Cs2ZrF4Cl2 (P4/mmm)

Cs2ZrF4Cl2 was built from Cs2ZrF4Br2 (P4/mmm; itself a randomly generated crystal) by replacing Br by Cl.

How was it computed?
The DFT code relaxed the cell in PBE, with the DFT code's soft PAW datasets, plane waves to 420 eV, Gaussian smearing of 0.1 eV. A copy was also relaxed with the machine-learned potential PET-MAD-S 1.6 and r2SCAN.

Computing times, on virtual CPUs of a shared Intel Xeon (Granite Rapids) server
Method | k-points | One run
PBE | 7×7×3 | 39 s on 1 CPU
r2SCAN | 7×7×3 | 26 s on 1 CPU
PET-MAD-S 1.6 | n/a | under 1 s on 1 CPU
One run is the wall time to compute the 9-atom cell from scratch, at fixed geometry with those k-points, plus any analysis of its bands, orbitals and charges, which differs between methods.

A machine-learned potential finds that this structure, once disturbed, distorts and gains at least 157 meV per atom. The density of states is a broadened average over interpolated bands, and can be 20% or more from the value at the Fermi level itself.

Where are the atoms?
data_Cs2ZrF4Cl2
_symmetry_space_group_name_H-M 'P4/mmm'
_symmetry_Int_Tables_number 123
_cell_length_a 4.441
_cell_length_b 4.441
_cell_length_c 12.598
_cell_angle_alpha 90
_cell_angle_beta 90
_cell_angle_gamma 90
loop_
_atom_site_label
_atom_site_fract_x
_atom_site_fract_y
_atom_site_fract_z
F1 0 0.5 0.5
F2 0 0 0.3439
Cl1 0 0.5 0
Zr1 0 0 0.5
Cs1 0.5 0.5 0.1839

What does the calculation predict?
Property | PBE | PET-MAD-S 1.6 | r2SCAN
Formation energy (eV/atom) | −2.597 | −2.817 | −2.819
Volume per atom (Å³) | 27.61 | 24.73 | 25.54
Density of states at E_F (states/eV per atom) | 0.41 | n/a | 0.40
Highest phonon at Γ (cm⁻¹) | 580 | 568 | n/a

It has no band gap in PBE, and the states at the Fermi level are mainly Cl p and Zr d.

What is known of its stability?
At 0 K, PBE finds it unstable, with imaginary vibration at the zone centre (down to 36i cm⁻¹).